Relaxed structures from a DFT study of the reaction SiCl4(g) → SiCl3* + Cl* (dissociative adsorption) at the two atoms of the upper terrace's last dimer (bare Si and bare Si) on otherwise H-covered Si(001)-2×1 with rebonded SB steps

They can include metastable forms and reference structures, such as a clean host or a free molecule. Learned potentials proposed many of the starting structures, and made any amorphous part.

A slab (Cl4H90Si205), relaxed in r2SCAN+rVV10 with the first 128 atoms held:
299
Lattice="15.3748 0 0 0 30.7495 0 0 0 27.5" pbc="T T F"
H 1.922 0.789 6
H 5.766 0.789 6
H 9.609 0.789 6
H 13.453 0.789 6
H 1.922 3.055 6
H 5.766 3.055 6
H 9.609 3.055 6
H 13.453 3.055 6
H 1.922 4.633 6
H 5.766 4.633 6
H 9.609 4.633 6
H 13.453 4.633 6
H 1.922 6.899 6
H 5.766 6.899 6
H 9.609 6.899 6
H 13.453 6.899 6
H 1.922 8.476 6
H 5.766 8.476 6
H 9.609 8.476 6
H 13.453 8.476 6
H 1.922 10.742 6
H 5.766 10.742 6
H 9.609 10.742 6
H 13.453 10.742 6
H 1.922 12.32 6
H 5.766 12.32 6
H 9.609 12.32 6
H 13.453 12.32 6
H 1.922 14.586 6
H 5.766 14.586 6
H 9.609 14.586 6
H 13.453 14.586 6
H 1.922 16.164 6
H 5.766 16.164 6
H 9.609 16.164 6
H 13.453 16.164 6
H 1.922 18.43 6
H 5.766 18.43 6
H 9.609 18.43 6
H 13.453 18.43 6
H 1.922 20.007 6
H 5.766 20.007 6
H 9.609 20.007 6
H 13.453 20.007 6
H 1.922 22.273 6
H 5.766 22.273 6
H 9.609 22.273 6
H 13.453 22.273 6
H 1.922 23.851 6
H 5.766 23.851 6
H 9.609 23.851 6
H 13.453 23.851 6
H 1.922 26.117 6
H 5.766 26.117 6
H 9.609 26.117 6
H 13.453 26.117 6
H 1.922 27.695 6
H 5.766 27.695 6
H 9.609 27.695 6
H 13.453 27.695 6
H 1.922 29.961 6
H 5.766 29.961 6
H 9.609 29.961 6
H 13.453 29.961 6
Si 1.922 1.922 6.968
Si 5.766 1.922 6.968
Si 9.609 1.922 6.968
Si 13.453 1.922 6.968
Si 1.922 5.766 6.968
Si 5.766 5.766 6.968
Si 9.609 5.766 6.968
Si 13.453 5.766 6.968
Si 1.922 9.609 6.968
Si 5.766 9.609 6.968
Si 9.609 9.609 6.968
Si 13.453 9.609 6.968
Si 1.922 13.453 6.968
Si 5.766 13.453 6.968
Si 9.609 13.453 6.968
Si 13.453 13.453 6.968
Si 1.922 17.297 6.968
Si 5.766 17.297 6.968
Si 9.609 17.297 6.968
Si 13.453 17.297 6.968
Si 1.922 21.14 6.968
Si 5.766 21.14 6.968
Si 9.609 21.14 6.968
Si 13.453 21.14 6.968
Si 1.922 24.984 6.968
Si 5.766 24.984 6.968
Si 9.609 24.984 6.968
Si 13.453 24.984 6.968
Si 1.922 28.828 6.968
Si 5.766 28.828 6.968
Si 9.609 28.828 6.968
Si 13.453 28.828 6.968
Si 0 1.922 8.327
Si 3.844 1.922 8.327
Si 7.687 1.922 8.327
Si 11.531 1.922 8.327
Si 0 5.766 8.327
Si 3.844 5.766 8.327
Si 7.687 5.766 8.327
Si 11.531 5.766 8.327
Si 0 9.609 8.327
Si 3.844 9.609 8.327
Si 7.687 9.609 8.327
Si 11.531 9.609 8.327
Si 0 13.453 8.327
Si 3.844 13.453 8.327
Si 7.687 13.453 8.327
Si 11.531 13.453 8.327
Si 0 17.297 8.327
Si 3.844 17.297 8.327
Si 7.687 17.297 8.327
Si 11.531 17.297 8.327
Si 0 21.14 8.327
Si 3.844 21.14 8.327
Si 7.687 21.14 8.327
Si 11.531 21.14 8.327
Si 0 24.984 8.327
Si 3.844 24.984 8.327
Si 7.687 24.984 8.327
Si 11.531 24.984 8.327
Si 0 28.828 8.327
Si 3.844 28.828 8.327
Si 7.687 28.828 8.327
Si 11.531 28.828 8.327
Si 0 3.843 9.63
Si 3.843 3.844 9.63
Si 7.687 3.843 9.629
Si 11.53 3.843 9.63
Si 3.872 11.527 9.617
Si 7.678 11.527 9.617
Si 11.561 11.523 9.61
Si 15.361 11.526 9.616
Si 3.863 26.911 9.615
Si 7.667 26.911 9.615
Si 11.55 26.911 9.615
Si 15.355 26.911 9.615
Si 3.869 15.381 9.67
Si 7.661 15.381 9.671
Si 11.544 15.379 9.676
Si 15.344 15.38 9.673
Si 3.879 19.218 9.713
Si 7.655 19.221 9.708
Si 11.566 19.221 9.707
Si 15.344 19.22 9.71
Si 3.868 23.057 9.668
Si 7.662 23.057 9.668
Si 11.555 23.057 9.668
Si 15.349 23.057 9.669
Si 0 7.716 9.791
Si 3.846 7.716 9.793
Si 7.683 7.715 9.791
Si 11.531 7.717 9.794
Si 3.845 30.719 9.794
Si 7.685 30.719 9.794
Si 11.533 30.719 9.794
Si 15.373 30.719 9.794
Si 1.922 3.843 10.944
Si 5.765 3.842 10.944
Si 9.609 3.84 10.944
Si 13.453 3.841 10.944
Si 1.928 11.497 10.867
Si 9.627 11.488 10.862
Si 1.921 26.94 10.869
Si 9.609 26.946 10.867
Si 5.775 11.577 10.962
Si 13.458 11.573 10.958
Si 1.92 15.381 10.953
Si 9.598 15.379 10.97
Si 1.923 19.218 11.007
Si 9.611 19.237 10.998
Si 1.921 23.056 10.953
Si 9.608 23.065 10.951
Si 5.765 26.859 10.957
Si 13.453 26.859 10.957
Si 5.766 15.429 11.078
Si 13.442 15.424 11.081
Si 5.764 23.012 11.071
Si 13.452 23.011 11.073
Si 9.603 7.748 11.23
Si 1.923 7.754 11.231
Si 5.764 7.775 11.244
Si 13.456 7.768 11.237
Si 5.769 19.22 11.178
Si 13.454 19.224 11.172
Si 1.922 30.679 11.234
Si 5.765 30.66 11.244
Si 9.609 30.681 11.233
Si 13.453 30.66 11.244
Si 1.925 13.393 12.159
Si 9.604 13.384 12.179
Si 1.921 25.044 12.161
Si 9.608 25.051 12.159
Si 5.769 13.469 12.343
Si 13.458 13.461 12.346
Si 1.922 17.269 12.305
Si 9.596 17.286 12.304
Si 1.921 21.168 12.304
Si 9.607 21.18 12.301
Si 5.765 24.969 12.337
Si 13.451 24.97 12.339
Si 1.922 2.009 12.428
Si 5.765 2.002 12.426
Si 9.609 2.009 12.428
Si 13.453 2.002 12.426
Si 1.922 5.676 12.428
Si 5.765 5.682 12.426
Si 9.607 5.673 12.427
Si 13.453 5.68 12.425
Si 1.926 9.845 12.519
Si 9.592 9.834 12.511
Si 1.921 28.588 12.525
Si 9.608 28.594 12.522
Si 5.766 9.873 12.561
Si 13.461 9.861 12.551
Si 5.769 17.273 12.564
Si 13.458 17.279 12.555
Si 5.766 21.17 12.556
Si 13.45 21.169 12.559
Si 5.764 28.56 12.558
Si 13.453 28.56 12.558
Si -0.002 2.637 13.641
Si 3.845 2.637 13.641
Si 7.685 2.636 13.642
Si 11.532 2.637 13.641
Si -0.001 5.048 13.641
Si 3.845 5.048 13.641
Si 7.685 5.046 13.642
Si 11.532 5.048 13.64
Si 0.071 13.127 13.57
Si 3.783 13.132 13.568
Si 7.746 13.137 13.586
Si 11.487 13.051 13.574
Si 0.061 25.304 13.567
Si 3.781 25.304 13.566
Si 7.749 25.312 13.565
Si 11.467 25.315 13.566
Si 0.029 10.626 13.73
Si 3.82 10.632 13.735
Si 7.702 10.634 13.742
Si 11.501 10.565 13.724
Si 0.023 27.803 13.736
Si 3.82 27.803 13.736
Si 7.711 27.808 13.734
Si 11.506 27.81 13.734
Si 0.117 17.181 13.808
Si 3.728 17.181 13.805
Si 7.805 17.175 13.822
Si 11.421 17.255 13.803
Si 0.114 21.258 13.804
Si 3.728 21.258 13.803
Si 7.802 21.271 13.803
Si 11.409 21.283 13.805
Si 10.573 15.084 14.451
Si 0.713 15.063 14.903
Si 3.135 15.066 14.901
Si 8.357 15.08 14.937
Si 0.711 23.371 14.901
Si 3.132 23.371 14.9
Si 8.396 23.383 14.9
Si 10.816 23.39 14.9
H -0.001 2.111 15.039
H 3.844 2.111 15.039
H 7.686 2.109 15.039
H 11.532 2.111 15.039
H 3.844 5.574 15.039
H 7.687 5.573 15.039
H 11.531 5.575 15.037
H 15.373 5.575 15.039
Si 0.715 19.22 14.982
Si 3.13 19.22 14.981
Si 8.382 19.237 14.985
Si 10.794 19.268 14.995
H 0.052 10.13 15.139
H 3.8 10.14 15.144
H 7.736 10.122 15.144
H 11.481 10.091 15.138
H 0.039 28.295 15.145
H 3.804 28.295 15.145
H 7.726 28.3 15.143
H 11.491 28.302 15.143
H 0.227 15.06 16.316
H 3.62 15.066 16.314
H 0.227 23.37 16.314
H 3.616 23.37 16.314
H 7.908 23.381 16.312
H 11.305 23.384 16.312
H 0.221 19.219 16.392
H 3.623 19.22 16.391
H 7.897 19.246 16.398
H 11.303 19.244 16.398
Cl 13.609 12.188 16.755
Cl 10.385 12.395 17.46
Cl 12.271 15.121 17.468
Si 12.217 13.135 17.881
Cl 12.633 12.856 19.837

A slab (Cl4H90Si205), relaxed in r2SCAN+rVV10 with the first 128 atoms held:
299
Lattice="15.3748 0 0 0 30.7495 0 0 0 27.5" pbc="T T F"
H 1.922 0.789 6
H 5.766 0.789 6
H 9.609 0.789 6
H 13.453 0.789 6
H 1.922 3.055 6
H 5.766 3.055 6
H 9.609 3.055 6
H 13.453 3.055 6
H 1.922 4.633 6
H 5.766 4.633 6
H 9.609 4.633 6
H 13.453 4.633 6
H 1.922 6.899 6
H 5.766 6.899 6
H 9.609 6.899 6
H 13.453 6.899 6
H 1.922 8.476 6
H 5.766 8.476 6
H 9.609 8.476 6
H 13.453 8.476 6
H 1.922 10.742 6
H 5.766 10.742 6
H 9.609 10.742 6
H 13.453 10.742 6
H 1.922 12.32 6
H 5.766 12.32 6
H 9.609 12.32 6
H 13.453 12.32 6
H 1.922 14.586 6
H 5.766 14.586 6
H 9.609 14.586 6
H 13.453 14.586 6
H 1.922 16.164 6
H 5.766 16.164 6
H 9.609 16.164 6
H 13.453 16.164 6
H 1.922 18.43 6
H 5.766 18.43 6
H 9.609 18.43 6
H 13.453 18.43 6
H 1.922 20.007 6
H 5.766 20.007 6
H 9.609 20.007 6
H 13.453 20.007 6
H 1.922 22.273 6
H 5.766 22.273 6
H 9.609 22.273 6
H 13.453 22.273 6
H 1.922 23.851 6
H 5.766 23.851 6
H 9.609 23.851 6
H 13.453 23.851 6
H 1.922 26.117 6
H 5.766 26.117 6
H 9.609 26.117 6
H 13.453 26.117 6
H 1.922 27.695 6
H 5.766 27.695 6
H 9.609 27.695 6
H 13.453 27.695 6
H 1.922 29.961 6
H 5.766 29.961 6
H 9.609 29.961 6
H 13.453 29.961 6
Si 1.922 1.922 6.968
Si 5.766 1.922 6.968
Si 9.609 1.922 6.968
Si 13.453 1.922 6.968
Si 1.922 5.766 6.968
Si 5.766 5.766 6.968
Si 9.609 5.766 6.968
Si 13.453 5.766 6.968
Si 1.922 9.609 6.968
Si 5.766 9.609 6.968
Si 9.609 9.609 6.968
Si 13.453 9.609 6.968
Si 1.922 13.453 6.968
Si 5.766 13.453 6.968
Si 9.609 13.453 6.968
Si 13.453 13.453 6.968
Si 1.922 17.297 6.968
Si 5.766 17.297 6.968
Si 9.609 17.297 6.968
Si 13.453 17.297 6.968
Si 1.922 21.14 6.968
Si 5.766 21.14 6.968
Si 9.609 21.14 6.968
Si 13.453 21.14 6.968
Si 1.922 24.984 6.968
Si 5.766 24.984 6.968
Si 9.609 24.984 6.968
Si 13.453 24.984 6.968
Si 1.922 28.828 6.968
Si 5.766 28.828 6.968
Si 9.609 28.828 6.968
Si 13.453 28.828 6.968
Si 0 1.922 8.327
Si 3.844 1.922 8.327
Si 7.687 1.922 8.327
Si 11.531 1.922 8.327
Si 0 5.766 8.327
Si 3.844 5.766 8.327
Si 7.687 5.766 8.327
Si 11.531 5.766 8.327
Si 0 9.609 8.327
Si 3.844 9.609 8.327
Si 7.687 9.609 8.327
Si 11.531 9.609 8.327
Si 0 13.453 8.327
Si 3.844 13.453 8.327
Si 7.687 13.453 8.327
Si 11.531 13.453 8.327
Si 0 17.297 8.327
Si 3.844 17.297 8.327
Si 7.687 17.297 8.327
Si 11.531 17.297 8.327
Si 0 21.14 8.327
Si 3.844 21.14 8.327
Si 7.687 21.14 8.327
Si 11.531 21.14 8.327
Si 0 24.984 8.327
Si 3.844 24.984 8.327
Si 7.687 24.984 8.327
Si 11.531 24.984 8.327
Si 0 28.828 8.327
Si 3.844 28.828 8.327
Si 7.687 28.828 8.327
Si 11.531 28.828 8.327
Si 0 3.843 9.63
Si 3.844 3.843 9.63
Si 7.688 3.843 9.63
Si 11.531 3.843 9.63
Si 3.859 11.526 9.616
Si 7.66 11.523 9.61
Si 11.544 11.526 9.615
Si 15.35 11.526 9.616
Si 3.863 26.911 9.615
Si 7.668 26.911 9.615
Si 11.551 26.911 9.615
Si 15.356 26.911 9.615
Si 3.875 15.381 9.675
Si 7.673 15.38 9.676
Si 11.553 15.381 9.672
Si 15.349 15.381 9.672
Si 3.875 19.219 9.712
Si 7.653 19.22 9.709
Si 11.562 19.22 9.71
Si 15.34 19.218 9.713
Si 3.869 23.057 9.668
Si 7.663 23.057 9.668
Si 11.557 23.058 9.666
Si 15.35 23.057 9.668
Si 3.843 7.715 9.791
Si 7.688 7.716 9.793
Si 11.535 7.715 9.792
Si 15.373 7.716 9.793
Si 3.846 30.719 9.794
Si 7.686 30.719 9.794
Si 11.533 30.72 9.794
Si 15.373 30.719 9.794
Si 1.922 3.843 10.944
Si 5.766 3.841 10.944
Si 9.61 3.84 10.944
Si 13.453 3.842 10.944
Si 1.917 11.496 10.868
Si 9.596 11.481 10.859
Si 9.611 23.067 10.948
Si 1.922 26.941 10.869
Si 9.61 26.946 10.867
Si 5.762 11.574 10.957
Si 13.446 11.575 10.959
Si 1.924 15.382 10.955
Si 9.616 15.378 10.975
Si 1.921 19.218 11.008
Si 9.607 19.232 11.003
Si 1.922 23.058 10.952
Si 5.766 26.859 10.957
Si 13.454 26.86 10.957
Si 5.776 15.429 11.085
Si 13.45 15.43 11.078
Si 5.766 23.013 11.072
Si 13.454 23.014 11.07
Si 9.614 7.746 11.231
Si 1.921 7.755 11.233
Si 5.763 7.768 11.237
Si 13.455 7.773 11.242
Si 5.765 19.223 11.176
Si 13.449 19.221 11.177
Si 1.922 30.679 11.233
Si 5.765 30.66 11.243
Si 9.61 30.681 11.232
Si 13.454 30.66 11.244
Si 1.919 13.392 12.16
Si 9.612 13.377 12.17
Si 1.922 25.044 12.161
Si 9.61 25.052 12.158
Si 5.76 13.462 12.343
Si 13.451 13.467 12.339
Si 1.923 17.269 12.309
Si 9.613 17.282 12.317
Si 1.921 21.17 12.302
Si 9.613 21.183 12.297
Si 5.767 24.97 12.339
Si 13.453 24.97 12.337
Si 1.922 2.009 12.428
Si 5.766 2.002 12.426
Si 9.61 2.008 12.429
Si 13.454 2.002 12.426
Si 1.922 5.676 12.429
Si 5.765 5.68 12.426
Si 9.611 5.671 12.427
Si 13.453 5.681 12.426
Si 1.92 9.846 12.523
Si 9.624 9.83 12.51
Si 5.757 9.863 12.55
Si 1.922 28.589 12.525
Si 9.61 28.595 12.522
Si 13.456 9.871 12.557
Si 5.76 17.281 12.567
Si 13.447 17.275 12.564
Si 5.768 21.171 12.557
Si 13.451 21.172 12.554
Si 5.765 28.561 12.557
Si 13.454 28.561 12.557
Si -0.001 2.637 13.641
Si 3.845 2.637 13.641
Si 7.686 2.636 13.641
Si 11.534 2.635 13.642
Si -0.001 5.048 13.642
Si 3.845 5.048 13.642
Si 7.687 5.047 13.641
Si 11.534 5.046 13.642
Si 0.06 13.13 13.566
Si 3.775 13.127 13.57
Si 7.734 13.055 13.567
Si 11.473 13.124 13.575
Si 0.062 25.306 13.566
Si 3.782 25.305 13.567
Si 7.752 25.318 13.565
Si 11.469 25.314 13.565
Si 0.024 10.631 13.735
Si 3.818 10.628 13.735
Si 7.714 10.57 13.723
Si 11.518 10.625 13.737
Si 0.024 27.804 13.736
Si 3.82 27.804 13.736
Si 7.712 27.811 13.733
Si 11.508 27.809 13.733
Si 0.113 17.181 13.804
Si 3.724 17.181 13.818
Si 11.415 17.188 13.828
Si 7.793 17.259 13.827
Si 0.113 21.261 13.8
Si 3.727 21.261 13.802
Si 7.81 21.29 13.797
Si 11.417 21.277 13.802
Si 8.624 15.083 14.477
Si 0.705 15.065 14.899
Si 3.124 15.06 14.906
Si 10.846 15.074 14.887
Si 0.71 23.373 14.9
Si 3.131 23.373 14.9
Si 8.403 23.394 14.899
Si 10.822 23.387 14.9
H 0 2.111 15.039
H 3.844 2.111 15.039
H 7.686 2.11 15.039
H 11.533 2.108 15.039
H -0.001 5.574 15.039
H 3.845 5.574 15.039
H 7.687 5.574 15.038
H 11.532 5.573 15.039
Si 0.706 19.223 14.977
Si 3.118 19.228 14.98
Si 10.834 19.249 14.99
Si 8.424 19.287 14.997
H 0.042 10.139 15.144
H 3.803 10.134 15.144
H 7.73 10.097 15.139
H 11.488 10.119 15.141
H 0.04 28.295 15.145
H 3.805 28.296 15.145
H 7.728 28.303 15.142
H 11.492 28.301 15.143
H 3.597 15.045 16.322
H 0.221 15.064 16.312
H 0.226 23.371 16.313
H 3.616 23.37 16.314
H 7.912 23.384 16.31
H 11.311 23.383 16.311
H 0.215 19.224 16.388
H 3.595 19.246 16.395
H 7.922 19.3 16.401
H 11.318 19.256 16.403
Cl 5.697 17.268 17.257
Cl 6.93 14.227 17.567
Si 6.949 16.101 18.337
Cl 8.822 16.852 18.251
Cl 6.321 16.043 20.256

A slab (Cl4H90Si205), relaxed in r2SCAN+rVV10 with the first 128 atoms held:
299
Lattice="15.3748 0 0 0 30.7495 0 0 0 27.5" pbc="T T F"
H 1.922 0.789 6
H 5.766 0.789 6
H 9.609 0.789 6
H 13.453 0.789 6
H 1.922 3.055 6
H 5.766 3.055 6
H 9.609 3.055 6
H 13.453 3.055 6
H 1.922 4.633 6
H 5.766 4.633 6
H 9.609 4.633 6
H 13.453 4.633 6
H 1.922 6.899 6
H 5.766 6.899 6
H 9.609 6.899 6
H 13.453 6.899 6
H 1.922 8.476 6
H 5.766 8.476 6
H 9.609 8.476 6
H 13.453 8.476 6
H 1.922 10.742 6
H 5.766 10.742 6
H 9.609 10.742 6
H 13.453 10.742 6
H 1.922 12.32 6
H 5.766 12.32 6
H 9.609 12.32 6
H 13.453 12.32 6
H 1.922 14.586 6
H 5.766 14.586 6
H 9.609 14.586 6
H 13.453 14.586 6
H 1.922 16.164 6
H 5.766 16.164 6
H 9.609 16.164 6
H 13.453 16.164 6
H 1.922 18.43 6
H 5.766 18.43 6
H 9.609 18.43 6
H 13.453 18.43 6
H 1.922 20.007 6
H 5.766 20.007 6
H 9.609 20.007 6
H 13.453 20.007 6
H 1.922 22.273 6
H 5.766 22.273 6
H 9.609 22.273 6
H 13.453 22.273 6
H 1.922 23.851 6
H 5.766 23.851 6
H 9.609 23.851 6
H 13.453 23.851 6
H 1.922 26.117 6
H 5.766 26.117 6
H 9.609 26.117 6
H 13.453 26.117 6
H 1.922 27.695 6
H 5.766 27.695 6
H 9.609 27.695 6
H 13.453 27.695 6
H 1.922 29.961 6
H 5.766 29.961 6
H 9.609 29.961 6
H 13.453 29.961 6
Si 1.922 1.922 6.968
Si 5.766 1.922 6.968
Si 9.609 1.922 6.968
Si 13.453 1.922 6.968
Si 1.922 5.766 6.968
Si 5.766 5.766 6.968
Si 9.609 5.766 6.968
Si 13.453 5.766 6.968
Si 1.922 9.609 6.968
Si 5.766 9.609 6.968
Si 9.609 9.609 6.968
Si 13.453 9.609 6.968
Si 1.922 13.453 6.968
Si 5.766 13.453 6.968
Si 9.609 13.453 6.968
Si 13.453 13.453 6.968
Si 1.922 17.297 6.968
Si 5.766 17.297 6.968
Si 9.609 17.297 6.968
Si 13.453 17.297 6.968
Si 1.922 21.14 6.968
Si 5.766 21.14 6.968
Si 9.609 21.14 6.968
Si 13.453 21.14 6.968
Si 1.922 24.984 6.968
Si 5.766 24.984 6.968
Si 9.609 24.984 6.968
Si 13.453 24.984 6.968
Si 1.922 28.828 6.968
Si 5.766 28.828 6.968
Si 9.609 28.828 6.968
Si 13.453 28.828 6.968
Si 0 1.922 8.327
Si 3.844 1.922 8.327
Si 7.687 1.922 8.327
Si 11.531 1.922 8.327
Si 0 5.766 8.327
Si 3.844 5.766 8.327
Si 7.687 5.766 8.327
Si 11.531 5.766 8.327
Si 0 9.609 8.327
Si 3.844 9.609 8.327
Si 7.687 9.609 8.327
Si 11.531 9.609 8.327
Si 0 13.453 8.327
Si 3.844 13.453 8.327
Si 7.687 13.453 8.327
Si 11.531 13.453 8.327
Si 0 17.297 8.327
Si 3.844 17.297 8.327
Si 7.687 17.297 8.327
Si 11.531 17.297 8.327
Si 0 21.14 8.327
Si 3.844 21.14 8.327
Si 7.687 21.14 8.327
Si 11.531 21.14 8.327
Si 0 24.984 8.327
Si 3.844 24.984 8.327
Si 7.687 24.984 8.327
Si 11.531 24.984 8.327
Si 0 28.828 8.327
Si 3.844 28.828 8.327
Si 7.687 28.828 8.327
Si 11.531 28.828 8.327
Si 0 3.844 9.63
Si 3.843 3.844 9.63
Si 7.688 3.844 9.63
Si 11.531 3.844 9.63
Si 3.857 11.525 9.613
Si 7.667 11.525 9.613
Si 11.551 11.528 9.619
Si 15.351 11.527 9.618
Si 3.863 26.911 9.616
Si 7.668 26.911 9.616
Si 11.551 26.91 9.616
Si 15.355 26.911 9.616
Si 3.866 15.38 9.667
Si 7.665 15.381 9.668
Si 11.561 15.38 9.669
Si 15.35 15.381 9.671
Si 3.874 19.22 9.707
Si 7.657 19.219 9.709
Si 11.568 19.219 9.711
Si 15.341 19.217 9.713
Si 3.868 23.057 9.669
Si 7.663 23.057 9.669
Si 11.556 23.056 9.669
Si 15.35 23.056 9.669
Si 3.844 7.717 9.794
Si 7.685 7.718 9.794
Si 11.534 7.718 9.795
Si 15.373 7.718 9.795
Si 3.846 30.719 9.795
Si 7.685 30.719 9.795
Si 11.533 30.719 9.795
Si 15.373 30.719 9.795
Si 1.922 3.844 10.944
Si 5.765 3.843 10.944
Si 9.609 3.843 10.944
Si 13.453 3.844 10.944
Si 1.918 11.497 10.87
Si 9.606 11.496 10.869
Si 5.762 11.572 10.947
Si 1.922 26.94 10.869
Si 9.609 26.94 10.869
Si 13.451 11.584 10.967
Si 1.922 15.381 10.956
Si 9.615 15.383 10.95
Si 1.922 19.219 11.006
Si 9.614 19.222 11.004
Si 1.922 23.056 10.953
Si 9.609 23.056 10.953
Si 5.766 26.858 10.958
Si 13.453 26.856 10.958
Si 5.765 15.429 11.065
Si 13.454 15.427 11.081
Si 5.766 23.011 11.072
Si 13.453 23.007 11.074
Si 1.921 7.758 11.235
Si 5.765 7.774 11.242
Si 9.61 7.756 11.233
Si 13.453 7.779 11.247
Si 5.764 19.228 11.163
Si 13.453 19.214 11.182
Si 1.922 30.679 11.234
Si 5.766 30.659 11.245
Si 9.609 30.679 11.234
Si 13.453 30.659 11.245
Si 1.919 13.393 12.164
Si 9.607 13.397 12.159
Si 1.922 25.043 12.161
Si 9.609 25.043 12.161
Si 5.758 13.464 12.317
Si 1.925 17.271 12.305
Si 9.621 17.271 12.301
Si 1.922 21.168 12.304
Si 9.609 21.168 12.305
Si 5.766 24.968 12.338
Si 13.453 24.966 12.338
Si 1.922 2.01 12.428
Si 5.766 2.003 12.427
Si 9.609 2.01 12.429
Si 13.453 2.004 12.426
Si 1.922 5.677 12.429
Si 5.765 5.683 12.426
Si 9.609 5.677 12.429
Si 13.453 5.684 12.427
Si 13.458 13.474 12.354
Si 1.921 9.849 12.527
Si 9.611 9.847 12.525
Si 5.76 17.283 12.534
Si 1.922 28.588 12.525
Si 9.609 28.588 12.526
Si 5.762 9.874 12.552
Si 13.454 9.881 12.566
Si 13.459 17.267 12.572
Si 5.766 21.167 12.554
Si 13.454 21.163 12.56
Si 5.766 28.558 12.56
Si 13.453 28.557 12.559
Si 7.734 13.111 13.544
Si 3.845 2.638 13.642
Si 7.686 2.638 13.642
Si 11.533 2.638 13.642
Si 15.373 2.638 13.642
Si -0.001 5.049 13.642
Si 3.845 5.049 13.642
Si 7.686 5.049 13.642
Si 11.533 5.049 13.642
Si 0.069 13.136 13.587
Si 3.788 13.129 13.557
Si 11.464 13.123 13.568
Si 0.063 25.302 13.567
Si 3.781 25.304 13.567
Si 7.75 25.303 13.567
Si 11.469 25.302 13.567
Si 0.026 10.636 13.744
Si 3.822 10.634 13.734
Si 7.707 10.621 13.731
Si 11.505 10.628 13.747
Si 0.024 27.801 13.737
Si 3.82 27.802 13.736
Si 7.711 27.802 13.737
Si 11.507 27.801 13.737
Si 0.127 17.18 13.815
Si 3.739 17.188 13.796
Si 7.794 17.203 13.771
Si 11.415 17.191 13.824
Si 0.118 21.255 13.807
Si 3.73 21.258 13.803
Si 7.802 21.255 13.804
Si 11.414 21.255 13.805
Si 8.332 15.07 14.842
Si 0.761 15.072 14.901
Si 3.172 15.07 14.884
Si 10.77 15.06 14.876
Si 0.713 23.37 14.902
Si 3.134 23.37 14.901
Si 8.398 23.369 14.901
Si 10.819 23.369 14.902
H -0.001 2.112 15.039
H 3.844 2.112 15.039
H 7.687 2.112 15.039
H 11.532 2.112 15.039
H -0.001 5.575 15.04
H 3.845 5.576 15.039
H 7.686 5.576 15.039
H 11.532 5.576 15.039
Si 0.723 19.22 14.987
Si 3.138 19.22 14.981
Si 8.396 19.217 14.986
Si 10.81 19.227 14.999
H 3.81 10.144 15.144
H 7.719 10.146 15.145
H 0.04 28.293 15.146
H 3.804 28.293 15.146
H 7.727 28.293 15.146
H 11.492 28.292 15.146
H 0.043 10.139 15.152
H 11.485 10.141 15.157
H 0.363 15.089 16.334
H 3.654 15.069 16.296
H 0.229 23.37 16.315
H 3.619 23.37 16.313
H 7.913 23.369 16.314
H 11.303 23.369 16.315
H 0.231 19.221 16.397
H 3.637 19.219 16.388
H 7.886 19.201 16.388
H 11.309 19.238 16.405
Cl 7.501 15.114 16.752
Si 11.276 14.848 17.134
Cl 13.287 14.655 17.462
Cl 10.397 13.135 17.84
Cl 10.627 16.447 18.234
